Relaxed point defects in Ca2MgO3 (P-3m1)

Each is one defect in a periodic cell, named by the atoms that it adds and removes. Nearby atoms may have rearranged, and its site needn't be the most stable one. Unless it was free, the lattice is the bulk crystal's, which may come from another functional.

Li in place of one Mg atom (Ca48LiMg23O72, charge -1), relaxed in r2SCAN:
144
Lattice="4.8854 8.4618 -7.999 4.8854 8.4618 7.999 9.7709 -5.6412 -7.999" pbc="T T T"
Ca 13.048 1.888 -13.467
Ca 14.659 4.68 -13.466
O 11.399 2.82 -12.003
O 13.028 5.641 -12.003
Ca 11.406 0.948 -10.591
Ca 9.777 3.757 -10.58
Ca 13.032 3.758 -10.598
Ca 8.155 6.574 -10.581
Ca 11.405 6.577 -10.58
Ca 14.652 6.571 -10.591
O 11.407 -0.92 -9.162
O 9.773 1.88 -9.161
O 13.032 1.884 -9.164
O 8.156 4.685 -9.159
O 11.406 4.697 -9.161
O 14.655 4.696 -9.164
O 6.596 7.475 -9.195
O 9.792 7.517 -9.159
O 13.03 7.52 -9.161
O 16.271 7.505 -9.162
Mg 9.774 -0.002 -7.998
Mg 8.142 2.823 -7.997
Mg 11.404 2.82 -7.998
Mg 9.771 5.641 -7.997
Mg 13.031 5.637 -7.997
Mg 6.5 5.666 -7.996
Mg 8.116 8.461 -7.997
Mg 11.397 8.461 -7.997
Mg 14.659 8.46 -7.999
O 9.77 -1.871 -6.836
O 8.142 0.942 -6.837
O 11.404 0.947 -6.832
O 6.52 3.741 -6.835
O 9.776 3.759 -6.833
O 13.03 3.759 -6.834
O 4.884 6.485 -6.8
O 8.152 6.575 -6.833
O 11.403 6.577 -6.833
O 14.653 6.573 -6.832
O 9.79 9.405 -6.835
O 13.026 9.4 -6.837
O 16.276 9.397 -6.836
O 6.595 9.451 -6.802
Ca 6.494 7.532 -5.47
Ca 8.143 -0.946 -5.425
Ca 11.397 -0.946 -5.424
Ca 6.514 1.872 -5.418
Ca 9.77 1.877 -5.422
Ca 13.031 1.882 -5.401
Ca 4.884 4.685 -5.414
Ca 8.139 4.703 -5.423
Ca 11.403 4.698 -5.41
Ca 14.655 4.697 -5.401
Ca 9.767 7.523 -5.423
Ca 13.03 7.523 -5.422
Ca 16.288 7.526 -5.423
Ca 11.406 10.345 -5.418
Ca 14.662 10.344 -5.425
Ca 8.155 10.351 -5.414
O 4.886 -2.821 -4.001
O 6.51 -0.006 -4
O 9.758 -0.004 -4.007
O 4.888 2.808 -3.992
O 8.141 2.819 -4
O 11.392 2.822 -4
O 14.654 2.822 -3.985
O 3.254 5.636 -3.998
O 6.518 5.636 -4
O 9.77 5.641 -4
O 13.023 5.646 -4
O 4.887 8.461 -4.014
O 8.148 8.46 -4
O 11.4 8.464 -4
O 14.653 8.474 -4.007
O 6.516 11.287 -3.998
O 9.783 11.286 -3.992
O 13.03 11.288 -4
Ca 4.879 0.937 -2.574
Ca 8.135 0.937 -2.581
Ca 11.386 0.932 -2.586
Ca 3.253 3.756 -2.576
Ca 6.511 3.759 -2.578
Ca 9.773 3.76 -2.577
Ca 4.885 6.585 -2.598
Ca 8.137 6.584 -2.59
Ca 11.401 6.58 -2.577
Ca 14.657 6.596 -2.585
Ca 6.511 9.4 -2.598
Ca 9.771 9.405 -2.578
Ca 13.027 9.41 -2.582
Ca 8.145 12.229 -2.576
Ca 11.398 12.23 -2.574
Ca 13.045 3.751 -2.532
O 12.944 1.835 -1.198
O 3.264 1.885 -1.163
O 6.515 1.882 -1.162
O 9.75 1.877 -1.165
O 4.888 4.709 -1.167
O 8.138 4.706 -1.166
O 11.388 4.708 -1.168
O 14.655 4.794 -1.197
O 6.511 7.523 -1.166
O 9.765 7.523 -1.166
O 13.021 7.541 -1.165
O 8.137 10.335 -1.168
O 11.399 10.34 -1.163
O 9.77 13.154 -1.163
Mg 1.617 2.797 0
Mg 4.881 2.822 -0.001
Mg 8.143 2.821 -0.003
Mg 11.422 2.819 -0.004
Li 14.638 2.84 0.003
Mg 3.258 5.642 0
Mg 6.51 5.645 -0.002
Mg 9.77 5.641 -0.003
Mg 13.039 5.622 -0.003
Mg 4.885 8.462 0
Mg 8.137 8.462 -0.002
Mg 11.399 8.461 -0.002
Mg 6.513 11.28 0
Mg 9.767 11.285 -0.001
Mg 8.153 14.123 0
O 3.271 3.778 1.163
O 6.512 3.763 1.161
O 9.75 3.764 1.159
O 12.951 3.805 1.192
O 4.886 6.587 1.165
O 8.135 6.585 1.162
O 11.386 6.597 1.159
O 6.51 9.398 1.165
O 9.768 9.402 1.161
O 8.134 12.201 1.163
Ca 4.889 4.711 2.592
Ca 8.137 4.705 2.579
Ca 11.387 4.707 2.58
Ca 6.509 7.523 2.599
Ca 9.765 7.524 2.579
Ca 8.135 10.333 2.592
O 3.254 5.637 3.998
O 6.514 5.641 4.003
O 8.143 8.462 4.002
O 6.516 11.286 3.999
Ca 4.883 6.605 5.47
Ca 6.493 9.392 5.469

Cu in place of one Mg atom (Ca18CuMg8O27, atomic moments summing to 1 μB), loosely relaxed in r2SCAN:
54
Lattice="-9.7709 0 0 -4.8854 -8.4618 0 -4.8854 2.8206 7.999" pbc="T T T"
Mg -11.38 -8.425 0.012
Mg -12.993 -5.642 0.006
O -6.475 -7.551 1.105
O -9.772 -1.877 1.129
O -9.732 -7.519 1.158
O -12.89 -7.445 1.213
O -11.376 -4.679 1.156
O -8.129 -4.703 1.159
O -4.884 -4.702 1.158
O -6.511 -1.884 1.158
O -3.266 -1.887 1.159
Ca -14.624 -6.593 2.539
Ca -8.136 -0.912 2.537
Ca -11.35 -6.555 2.604
Ca -8.119 -6.585 2.575
Ca -13.015 -3.767 2.576
Ca -9.761 -3.755 2.579
Ca -6.51 -3.762 2.581
Ca -11.396 -0.947 2.553
Ca -4.883 -0.932 2.578
O -16.271 -5.649 3.987
O -13.022 -5.64 3.989
O -9.731 -5.63 4.008
O -11.39 -2.83 3.99
O -8.139 -2.81 3.985
O -4.877 -2.82 3.987
O -9.792 -0.01 3.967
O -6.509 -0.001 3.989
O -3.256 0.008 3.991
Ca -14.647 -4.706 5.401
Ca -11.389 -4.728 5.438
Ca -8.132 -4.694 5.426
Ca -13.018 -1.88 5.397
Ca -9.769 -1.884 5.396
Ca -6.51 -1.878 5.4
Ca -11.406 0.942 5.399
Ca -8.177 0.918 5.374
Ca -4.905 0.951 5.437
O -16.264 -3.754 6.821
O -13.015 -3.757 6.82
O -9.755 -3.759 6.846
O -8.151 -0.959 6.819
O -14.644 -0.942 6.82
O -11.398 -0.936 6.82
O -6.636 1.806 6.763
O -9.795 1.878 6.819
O -13.049 1.905 6.87
Mg -14.634 -2.816 7.99
Mg -11.383 -2.819 7.983
Mg -13.025 -0.001 7.992
Mg -9.778 -0.003 7.986
Mg -6.543 0.001 7.972
Cu -14.647 2.811 7.989
Mg -8.146 2.788 7.968

Cu in place of one Mg atom (Ca48CuMg23O72, charge -1), relaxed in r2SCAN:
144
Lattice="4.8854 8.4618 -7.999 4.8854 8.4618 7.999 9.7709 -5.6412 -7.999" pbc="T T T"
Ca 13.054 1.893 -13.486
Ca 14.658 4.671 -13.486
O 11.403 2.819 -12.004
O 13.031 5.638 -12.004
Ca 11.41 0.948 -10.593
Ca 9.778 3.756 -10.579
Ca 13.034 3.757 -10.603
Ca 8.162 6.57 -10.586
Ca 11.407 6.577 -10.579
Ca 14.655 6.568 -10.593
O 11.412 -0.914 -9.16
O 9.777 1.88 -9.162
O 13.034 1.885 -9.166
O 8.16 4.679 -9.157
O 11.409 4.695 -9.163
O 14.655 4.693 -9.166
O 6.628 7.456 -9.188
O 9.799 7.517 -9.157
O 13.031 7.517 -9.162
O 16.269 7.498 -9.16
Mg 11.396 -2.821 -8.001
Mg 9.775 0.002 -8.002
Mg 8.145 2.819 -7.997
Mg 11.408 2.82 -7.996
Mg 6.514 5.643 -7.997
Mg 9.776 5.638 -7.996
Mg 13.033 5.633 -7.996
Cu 4.911 8.447 -7.968
Mg 8.141 8.463 -7.997
Mg 11.402 8.46 -7.997
Mg 14.656 8.457 -8.002
Mg 17.91 8.464 -8.001
O 9.773 -1.867 -6.835
O 8.146 0.943 -6.836
O 11.405 0.948 -6.83
O 6.526 3.738 -6.836
O 9.78 3.759 -6.832
O 13.032 3.758 -6.83
O 4.887 6.447 -6.807
O 8.156 6.572 -6.831
O 11.405 6.574 -6.832
O 14.652 6.572 -6.83
O 9.796 9.402 -6.836
O 13.027 9.397 -6.836
O 16.274 9.392 -6.834
O 6.631 9.468 -6.807
Ca 6.492 7.534 -5.484
Ca 8.141 -0.951 -5.425
Ca 11.401 -0.947 -5.422
Ca 6.515 1.873 -5.418
Ca 9.773 1.88 -5.419
Ca 13.031 1.881 -5.395
Ca 4.885 4.673 -5.409
Ca 8.141 4.702 -5.419
Ca 11.406 4.696 -5.403
Ca 14.656 4.698 -5.395
Ca 9.768 7.522 -5.42
Ca 13.028 7.519 -5.419
Ca 16.291 7.523 -5.422
Ca 11.406 10.344 -5.418
Ca 14.664 10.348 -5.425
Ca 8.166 10.356 -5.409
O 4.886 -2.821 -4
O 6.511 -0.006 -4
O 9.756 -0.007 -4.012
O 4.888 2.805 -3.988
O 8.142 2.818 -3.999
O 11.398 2.822 -3.995
O 14.655 2.821 -3.974
O 3.256 5.64 -4.004
O 6.517 5.64 -4.004
O 9.771 5.641 -3.999
O 13.026 5.642 -3.995
O 4.888 8.46 -4.023
O 8.144 8.46 -4.004
O 11.401 8.463 -3.999
O 14.655 8.478 -4.012
O 6.514 11.283 -4.004
O 9.785 11.288 -3.989
O 13.031 11.287 -4
Ca 4.878 0.934 -2.575
Ca 8.136 0.937 -2.581
Ca 11.375 0.925 -2.592
Ca 3.252 3.759 -2.577
Ca 6.514 3.762 -2.58
Ca 9.776 3.759 -2.578
Ca 4.886 6.584 -2.603
Ca 8.137 6.584 -2.594
Ca 11.403 6.578 -2.578
Ca 14.657 6.611 -2.592
Ca 6.512 9.4 -2.602
Ca 9.77 9.401 -2.58
Ca 13.027 9.41 -2.581
Ca 8.141 12.228 -2.577
Ca 11.401 12.232 -2.575
Ca 13.054 3.746 -2.507
O 12.906 1.809 -1.197
O 3.27 1.888 -1.165
O 6.515 1.884 -1.163
O 9.745 1.878 -1.163
O 4.89 4.71 -1.169
O 8.138 4.707 -1.167
O 11.386 4.709 -1.168
O 14.657 4.842 -1.197
O 6.51 7.523 -1.169
O 9.763 7.523 -1.167
O 13.017 7.545 -1.163
O 8.137 10.334 -1.169
O 11.397 10.34 -1.163
O 9.77 13.147 -1.165
Mg 4.885 2.825 0.002
Mg 8.141 2.821 -0.002
Mg 11.407 2.817 -0.003
Mg 3.261 5.648 0
Mg 6.51 5.648 -0.003
Mg 9.768 5.643 -0.003
Mg 13.035 5.636 -0.003
Mg 4.886 8.461 0.001
Mg 8.134 8.462 -0.003
Mg 11.398 8.462 -0.002
Mg 6.51 11.275 0
Mg 9.767 11.281 0.002
O 3.273 3.783 1.161
O 6.51 3.764 1.163
O 9.744 3.764 1.158
O 12.915 3.826 1.189
O 4.887 6.589 1.167
O 8.133 6.587 1.164
O 11.382 6.603 1.158
O 6.508 9.396 1.167
O 9.766 9.403 1.163
O 8.131 12.197 1.161
Ca 4.887 4.713 2.594
Ca 8.135 4.704 2.58
Ca 11.38 4.712 2.585
Ca 6.508 7.524 2.605
Ca 9.764 7.526 2.58
Ca 8.133 10.335 2.594
O 3.257 5.638 4.003
O 6.511 5.643 4.005
O 8.139 8.463 4.005
O 6.516 11.284 4.003
Ca 4.883 6.61 5.49
Ca 6.487 9.39 5.489

Cu in place of one Mg atom (Ca48CuMg23O72, charge +1, atomic moments summing to 1.9 μB), relaxed in r2SCAN:
144
Lattice="4.8854 8.4618 -7.999 4.8854 8.4618 7.999 9.7709 -5.6412 -7.999" pbc="T T T"
Ca 13.026 1.879 -13.42
Ca 14.656 4.703 -13.42
O 11.406 2.821 -12.009
O 14.655 2.822 -12.015
O 13.031 5.636 -12.009
Ca 11.401 0.938 -10.579
Ca 9.769 3.758 -10.58
Ca 13.028 3.761 -10.579
Ca 8.15 6.577 -10.592
Ca 11.401 6.584 -10.58
Ca 14.659 6.581 -10.579
O 11.396 -0.952 -9.163
O 9.772 1.88 -9.165
O 13.027 1.88 -9.166
O 8.134 4.711 -9.167
O 11.398 4.702 -9.166
O 14.657 4.702 -9.166
O 9.759 7.524 -9.166
O 13.028 7.521 -9.166
O 16.293 7.531 -9.163
O 6.477 7.543 -9.116
Mg 9.771 0.006 -8.002
Mg 8.145 2.817 -8.001
Mg 11.401 2.822 -8
Mg 6.529 5.617 -8
Mg 9.776 5.638 -8.001
Mg 13.028 5.639 -8
Mg 17.898 8.438 -8
Cu 4.888 8.46 -7.997
Mg 8.172 8.462 -8.001
Mg 11.404 8.462 -8.001
Mg 14.651 8.458 -8.002
O 4.886 6.625 -6.884
O 6.476 9.379 -6.884
O 9.772 -1.888 -6.839
O 8.144 0.939 -6.838
O 11.4 0.937 -6.838
O 6.51 3.774 -6.838
O 9.77 3.762 -6.84
O 13.029 3.76 -6.836
O 8.135 6.585 -6.843
O 11.398 6.581 -6.84
O 14.658 6.582 -6.838
O 9.757 9.399 -6.838
O 13.03 9.4 -6.838
O 16.292 9.404 -6.839
Ca 8.145 -0.936 -5.415
Ca 11.402 -0.935 -5.416
Ca 6.517 1.883 -5.419
Ca 9.774 1.885 -5.417
Ca 13.028 1.881 -5.419
Ca 4.886 4.694 -5.41
Ca 8.147 4.7 -5.416
Ca 11.401 4.7 -5.417
Ca 14.656 4.7 -5.419
Ca 6.516 7.52 -5.42
Ca 9.774 7.518 -5.416
Ca 13.025 7.516 -5.417
Ca 16.282 7.516 -5.416
Ca 8.149 10.345 -5.41
Ca 11.398 10.338 -5.419
Ca 14.654 10.337 -5.415
O 4.885 -2.821 -4
O 6.515 0.002 -4
O 9.779 0.002 -3.993
O 4.883 2.829 -4.007
O 8.142 2.821 -4
O 11.409 2.819 -3.987
O 3.26 5.647 -4.013
O 6.508 5.649 -4.013
O 9.771 5.641 -4
O 13.035 5.633 -3.987
O 8.132 8.464 -4.013
O 11.399 8.462 -4
O 14.659 8.453 -3.993
O 6.51 11.277 -4.013
O 9.762 11.28 -4.007
O 13.026 11.28 -4
Ca 4.888 0.945 -2.585
Ca 8.143 0.944 -2.581
Ca 11.393 0.938 -2.59
Ca 3.259 3.766 -2.584
Ca 6.516 3.766 -2.583
Ca 9.768 3.764 -2.584
Ca 13.026 3.762 -2.579
Ca 4.886 6.582 -2.581
Ca 8.141 6.582 -2.582
Ca 11.395 6.582 -2.584
Ca 14.656 6.589 -2.59
Ca 6.514 9.402 -2.581
Ca 9.767 9.397 -2.583
Ca 13.025 9.399 -2.581
Ca 8.139 12.218 -2.584
Ca 11.396 12.218 -2.585
O 3.25 1.878 -1.16
O 6.511 1.882 -1.162
O 9.784 1.883 -1.162
O 4.883 4.7 -1.162
O 8.144 4.701 -1.16
O 11.407 4.696 -1.156
O 6.513 7.522 -1.165
O 9.772 7.52 -1.16
O 13.032 7.509 -1.162
O 8.142 10.345 -1.162
O 11.397 10.344 -1.162
O 9.769 13.17 -1.16
O 13.065 1.901 -1.115
O 14.656 4.658 -1.115
Mg 1.641 2.845 -0.001
Mg 4.891 2.824 0.002
Mg 8.138 2.821 0.001
Mg 11.372 2.819 0
Mg 3.26 5.647 -0.001
Mg 6.514 5.643 0
Mg 9.766 5.644 0.001
Mg 13.015 5.665 0.001
Mg 4.885 8.462 0
Mg 8.14 8.461 0
Mg 11.397 8.465 0.001
Mg 6.51 11.277 -0.001
Mg 9.771 11.277 0.002
O 13.066 3.738 1.117
O 3.247 3.751 1.163
O 6.513 3.761 1.166
O 9.783 3.758 1.166
O 4.885 6.58 1.166
O 8.143 6.581 1.166
O 11.408 6.571 1.166
O 6.514 9.403 1.166
O 9.77 9.402 1.165
O 8.146 12.235 1.163
Ca 4.883 4.702 2.579
Ca 8.142 4.698 2.58
Ca 11.392 4.705 2.592
Ca 6.513 7.522 2.579
Ca 9.772 7.524 2.579
Ca 8.14 10.344 2.579
O 3.26 5.647 4.012
O 6.511 5.647 4.009
O 4.887 8.461 4.015
O 8.136 8.461 4.009
O 6.51 11.276 4.012
Ca 4.885 6.579 5.42
Ca 6.516 9.403 5.421

Ag in place of one Mg atom (AgCa18Mg8O27, charge -1), loosely relaxed in r2SCAN:
54
Lattice="-9.7709 0 0 -4.8854 -8.4618 0 -4.8854 2.8206 7.999" pbc="T T T"
Mg -9.766 -5.641 0.004
O -9.77 -7.521 1.168
O -12.85 -7.421 1.23
O -6.688 -7.422 1.227
O -11.399 -4.702 1.167
O -8.144 -4.703 1.168
O -4.883 -4.687 1.161
O -9.768 -2.084 1.23
O -6.498 -1.891 1.164
O -3.269 -1.889 1.162
Ca -14.656 -6.587 2.505
Ca -11.393 -0.939 2.507
Ca -8.147 -0.937 2.504
Ca -11.362 -6.559 2.631
Ca -8.177 -6.561 2.629
Ca -13.026 -3.761 2.584
Ca -9.772 -3.803 2.63
Ca -6.514 -3.764 2.585
Ca -4.884 -0.94 2.584
O -9.769 0 3.899
O -13.035 -5.628 3.992
O -6.505 -5.629 3.994
O -11.414 -2.823 3.993
O -8.125 -2.822 3.992
O -4.884 -2.821 3.994
O -6.505 -0.015 3.992
O -3.265 -0.013 3.993
O -9.769 -5.642 4.086
Ca -14.654 -4.704 5.401
Ca -13.023 -1.88 5.401
Ca -6.514 -1.882 5.402
Ca -9.769 -1.84 5.355
Ca -11.364 0.919 5.357
Ca -8.175 0.92 5.356
Ca -11.39 -4.709 5.481
Ca -8.149 -4.705 5.48
Ca -4.887 0.949 5.481
O -16.27 -3.756 6.824
O -13.04 -3.752 6.822
O -9.773 -3.559 6.757
O -14.655 -0.956 6.823
O -11.395 -0.939 6.819
O -8.142 -0.94 6.818
O -12.853 1.779 6.76
O -6.69 1.78 6.758
O -9.771 1.879 6.818
Mg -16.254 -5.638 7.993
Mg -11.408 -2.796 7.994
Mg -8.128 -2.796 7.992
Mg -13.012 -0.023 7.994
Mg -9.774 0 7.98
Mg -6.532 -0.024 7.993
Mg -8.169 2.817 7.993
Ag -4.884 2.82 7.995

Ag in place of one Mg atom (AgCa18Mg8O27, charge +1, atomic moments summing to 1.9 μB), loosely relaxed in r2SCAN:
54
Lattice="-9.7709 0 0 -4.8854 -8.4618 0 -4.8854 2.8206 7.999" pbc="T T T"
O -12.973 -7.491 1.156
O -9.771 -7.523 1.163
O -6.565 -7.493 1.156
O -11.4 -4.701 1.162
O -8.14 -4.701 1.163
O -4.885 -4.706 1.153
O -9.771 -1.943 1.155
O -6.517 -1.879 1.155
O -3.251 -1.879 1.156
Ca -14.655 -6.564 2.575
Ca -11.379 -6.571 2.603
Ca -8.161 -6.573 2.6
Ca -13.036 -3.759 2.582
Ca -9.77 -3.785 2.602
Ca -6.505 -3.757 2.582
Ca -11.413 -0.947 2.576
Ca -8.127 -0.948 2.575
Ca -4.885 -0.948 2.582
O -13.025 -5.646 3.993
O -9.769 -5.642 4.023
O -6.517 -5.647 3.991
O -11.394 -2.821 3.992
O -8.146 -2.822 3.991
O -4.884 -2.82 3.995
O -9.769 0 3.965
O -6.515 0.002 3.991
O -3.253 0.004 3.994
Ca -14.656 -4.698 5.404
Ca -11.414 -4.694 5.41
Ca -8.123 -4.692 5.412
Ca -13.031 -1.884 5.405
Ca -9.769 -1.859 5.382
Ca -6.508 -1.884 5.406
Ca -11.379 0.931 5.385
Ca -8.157 0.929 5.384
Ca -4.887 0.92 5.411
O -16.284 -3.763 6.832
O -13.025 -3.763 6.831
O -9.769 -3.7 6.83
O -14.654 -0.939 6.832
O -11.396 -0.939 6.824
O -8.143 -0.941 6.824
O -12.977 1.85 6.83
O -6.566 1.849 6.832
O -9.769 1.878 6.824
Mg -16.225 -5.64 7.991
Ag -9.77 -5.641 7.994
Mg -14.652 -2.821 7.994
Mg -11.425 -2.77 7.991
Mg -8.113 -2.77 7.992
Mg -12.999 -0.05 7.993
Mg -6.544 -0.052 7.991
Mg -9.772 0.001 7.996
Mg -8.199 2.819 7.993

Ag in place of one Mg atom (AgCa18Mg8O27, charge +3), loosely relaxed in r2SCAN:
54
Lattice="-9.7709 0 0 -4.8854 -8.4618 0 -4.8854 2.8206 7.999" pbc="T T T"
O -13.101 -7.574 1.083
O -6.448 -7.573 1.081
O -4.885 -4.739 1.14
O -6.536 -1.885 1.135
O -3.235 -1.883 1.138
O -9.77 -1.811 1.083
O -9.771 -7.539 1.169
O -11.399 -4.713 1.168
O -8.142 -4.714 1.168
Ca -14.657 -6.558 2.618
Ca -11.38 -6.585 2.606
Ca -8.163 -6.583 2.603
Ca -13.039 -3.766 2.58
Ca -9.77 -3.797 2.606
Ca -6.502 -3.767 2.582
Ca -11.43 -0.973 2.616
Ca -8.108 -0.973 2.618
Ca -4.887 -0.972 2.579
O -16.295 -5.673 3.995
O -13.019 -5.67 3.994
O -9.771 -5.655 3.994
O -14.655 -2.835 3.995
O -11.379 -2.833 3.994
O -8.162 -2.834 3.994
O -13.018 0.002 3.992
O -9.767 -0.015 3.996
O -6.521 0.001 3.994
Ca -14.656 -4.7 5.41
Ca -11.432 -4.695 5.369
Ca -8.11 -4.694 5.372
Ca -13.039 -1.901 5.409
Ca -9.77 -1.873 5.384
Ca -6.502 -1.903 5.41
Ca -11.38 0.913 5.383
Ca -8.159 0.917 5.383
Ca -4.884 0.887 5.374
O -11.398 -0.954 6.82
O -8.141 -0.953 6.82
O -9.77 1.865 6.82
O -9.771 -3.857 6.909
O -16.305 -3.787 6.852
O -13.007 -3.787 6.851
O -14.656 -0.933 6.85
O -13.091 1.907 6.905
O -6.438 1.91 6.906
Mg -17.866 -2.751 7.994
Mg -14.658 -2.837 7.994
Mg -11.448 -2.753 7.994
Mg -16.332 -0.098 7.993
Mg -12.976 -0.1 7.992
Mg -9.767 -0.017 7.997
Ag -14.654 2.804 7.994
Mg -11.306 2.802 7.993
Mg -8.238 2.808 7.993

Ag in place of one Mg atom (AgCa18Mg8O27, atomic moments summing to 1 μB), loosely relaxed in r2SCAN:
54
Lattice="-9.7709 0 0 -4.8854 -8.4618 0 -4.8854 2.8206 7.999" pbc="T T T"
Mg -8.186 -8.436 0.014
Mg -6.563 -5.619 0.019
O -12.938 -7.477 1.174
O -9.796 -7.518 1.165
O -6.696 -7.418 1.242
O -11.4 -4.694 1.163
O -8.159 -4.676 1.164
O -4.88 -4.7 1.16
O -9.766 -1.956 1.158
O -6.499 -1.89 1.158
O -3.256 -1.887 1.162
Ca -14.676 -6.58 2.541
Ca -11.415 -0.919 2.543
Ca -11.387 -6.567 2.611
Ca -8.201 -6.546 2.63
Ca -13.032 -3.761 2.588
Ca -9.776 -3.772 2.608
Ca -6.51 -3.764 2.583
Ca -8.123 -0.946 2.553
Ca -4.883 -0.941 2.582
O -9.745 -0.02 3.931
O -13.036 -5.642 3.995
O -6.508 -5.637 3.992
O -11.402 -2.814 3.995
O -8.137 -2.829 3.991
O -4.884 -2.821 3.994
O -6.503 -0.001 3.991
O -3.261 -0.006 3.993
O -9.794 -5.622 4.056
Ca -14.658 -4.702 5.403
Ca -11.417 -4.697 5.432
Ca -8.124 -4.722 5.443
Ca -13.029 -1.878 5.403
Ca -9.763 -1.872 5.378
Ca -6.509 -1.883 5.398
Ca -11.339 0.905 5.356
Ca -8.153 0.924 5.376
Ca -4.863 0.938 5.445
O -12.844 1.776 6.744
O -16.283 -3.755 6.825
O -13.04 -3.752 6.828
O -9.773 -3.687 6.828
O -11.38 -0.966 6.821
O -14.66 -0.942 6.826
O -8.14 -0.948 6.822
O -6.601 1.835 6.813
O -9.744 1.876 6.822
Ag -9.77 -5.642 7.994
Mg -17.887 -2.789 7.997
Mg -14.663 -2.816 7.997
Mg -12.977 -0.023 7.967
Mg -9.762 -0.006 7.989
Mg -6.538 -0.033 7.988
Mg -11.354 2.794 7.972

Ag in place of one Mg atom (AgCa18Mg8O27, charge +2, atomic moments summing to 0.9 μB), loosely relaxed in r2SCAN:
54
Lattice="-9.7709 0 0 -4.8854 -8.4618 0 -4.8854 2.8206 7.999" pbc="T T T"
Mg -11.413 -2.911 0.011
Mg -8.126 -2.91 0.011
O -13.095 -7.557 1.08
O -6.444 -7.556 1.082
O -4.883 -4.708 1.144
O -6.523 -1.875 1.14
O -3.242 -1.874 1.14
O -9.77 -7.533 1.164
O -11.41 -4.734 1.158
O -8.13 -4.734 1.159
O -9.769 -1.989 1.176
Ca -11.391 -6.587 2.595
Ca -8.146 -6.587 2.591
Ca -14.656 -6.546 2.597
Ca -13.03 -3.762 2.574
Ca -9.769 -3.814 2.606
Ca -6.507 -3.765 2.576
Ca -11.408 -0.978 2.59
Ca -8.129 -0.979 2.59
Ca -4.882 -0.96 2.578
O -13.013 -5.657 3.991
O -9.768 -5.676 4
O -6.526 -5.66 3.993
O -11.387 -2.831 3.99
O -8.151 -2.83 3.989
O -4.881 -2.828 3.986
O -13.013 0.003 3.988
O -9.765 0.019 3.972
O -6.524 0 3.986
Ca -14.655 -4.693 5.397
Ca -11.406 -4.682 5.387
Ca -8.13 -4.68 5.39
Ca -13.031 -1.894 5.401
Ca -6.502 -1.897 5.402
Ca -9.769 -1.839 5.368
Ca -11.383 0.926 5.384
Ca -8.149 0.929 5.382
Ca -4.885 0.892 5.382
O -16.295 -3.786 6.838
O -13.012 -3.786 6.836
O -9.769 -3.665 6.799
O -14.653 -0.948 6.833
O -11.408 -0.924 6.819
O -8.126 -0.925 6.818
O -9.767 1.88 6.816
O -13.087 1.895 6.894
O -6.447 1.899 6.898
Mg -14.65 -2.839 7.986
Mg -11.409 -2.746 7.97
Mg -8.127 -2.747 7.967
Mg -9.771 0.004 7.987
Mg -11.322 2.814 7.99
Mg -8.214 2.813 7.993
Ag -4.883 2.811 7.983

P in place of one O atom (Ca18Mg9O26P, charge +1), loosely relaxed in r2SCAN:
54
Lattice="-9.7709 0 0 -4.8854 -8.4618 0 -4.8854 2.8206 7.999" pbc="T T T"
Mg -11.613 -8.34 0.042
Mg -9.752 -5.635 0.021
Mg -8.139 -2.841 0.02
O -3.668 -1.643 0.655
O -11.442 -4.627 1.145
O -9.856 -1.882 1.145
O -13.047 -7.511 1.178
O -6.466 -7.489 1.18
O -4.89 -4.758 1.18
O -8.14 -4.702 1.162
O -9.764 -7.336 1.274
O -6.673 -1.979 1.274
Ca -4.965 -0.895 2.474
Ca -14.65 -6.585 2.613
Ca -11.397 -6.533 2.588
Ca -8.128 -6.544 2.62
Ca -13.049 -3.79 2.59
Ca -9.774 -3.76 2.553
Ca -6.539 -3.791 2.62
Ca -8.183 -0.966 2.588
Ca -11.385 -0.907 2.59
O -11.428 -2.804 3.915
O -4.864 -2.82 3.948
O -6.484 -0.017 3.944
O -3.247 -0.018 3.946
O -13.023 -5.612 3.984
O -9.756 -5.62 4.001
O -8.154 -2.844 4.001
O -9.794 -0.019 3.983
O -16.238 -5.669 4.086
Ca -8.027 0.873 5.316
Ca -11.361 -4.687 5.36
Ca -8.131 -4.707 5.414
Ca -14.615 -4.647 5.411
Ca -13.035 -1.875 5.37
Ca -9.765 -1.921 5.36
Ca -6.496 -1.913 5.374
Ca -11.426 0.877 5.411
Ca -4.849 0.94 5.374
O -16.286 -3.751 6.845
O -9.763 -3.766 6.827
O -12.95 -3.684 6.81
O -11.427 -1.045 6.81
O -8.115 -1.044 6.803
O -14.649 -0.944 6.8
O -13.038 1.876 6.844
O -6.409 1.908 6.804
P -9.593 1.777 7.25
Mg -12.687 -5.339 7.929
Mg -9.863 -0.446 7.928
Mg -16.191 -0.054 7.882
Mg -17.886 -2.842 7.968
Mg -11.409 -2.815 7.977
Mg -14.623 2.808 7.968

P in place of one O atom (Ca18Mg9O26P, charge +3), loosely relaxed in r2SCAN:
54
Lattice="-9.7709 0 0 -4.8854 -8.4618 0 -4.8854 2.8206 7.999" pbc="T T T"
Mg -4.944 -8.366 0.084
Mg -7.938 -8.335 0.102
Mg -11.363 -7.414 0.312
O -6.501 -2.114 0.948
O -3.321 -1.834 1.045
O -11.396 -4.723 1.149
O -9.721 -1.879 1.099
O -6.468 -7.5 1.202
O -13.053 -7.402 1.215
O -9.687 -7.353 1.244
O -8.116 -4.703 1.151
O -4.87 -4.729 1.161
Ca -11.374 -0.998 2.516
Ca -8.107 -0.927 2.514
Ca -4.879 -0.901 2.527
Ca -14.624 -6.558 2.623
Ca -8.106 -6.541 2.629
Ca -13.017 -3.751 2.57
Ca -9.75 -3.761 2.584
Ca -6.496 -3.833 2.605
Ca -11.372 -6.444 2.79
O -11.389 -2.838 3.946
O -8.087 -2.843 3.936
O -4.895 -2.824 3.934
O -9.682 -0.063 3.927
O -3.29 -0.065 3.918
O -6.496 0.05 3.968
O -16.242 -5.689 4.076
O -13.05 -5.62 4.096
O -9.705 -5.621 4.091
Ca -11.378 0.705 5.139
Ca -9.731 -1.965 5.333
Ca -13.022 -1.948 5.349
Ca -6.502 -1.826 5.337
Ca -11.376 -4.681 5.45
Ca -8.075 -4.692 5.426
Ca -14.669 -4.626 5.385
Ca -8.096 0.907 5.381
Ca -4.846 0.922 5.412
O -16.267 -3.565 6.745
O -11.378 -1.119 6.766
O -14.631 -0.954 6.803
O -8.162 -0.937 6.794
O -12.741 1.553 6.845
O -6.494 1.893 6.84
O -13.041 -3.825 6.864
O -9.711 -3.813 6.855
P -11.259 1.685 7.613
Mg -9.704 -0.326 7.948
Mg -11.374 -2.838 7.985
Mg -14.525 -2.685 7.985
Mg -8.227 -2.694 7.973
Mg -13.13 -0.24 7.96
Mg -6.506 0.005 7.957
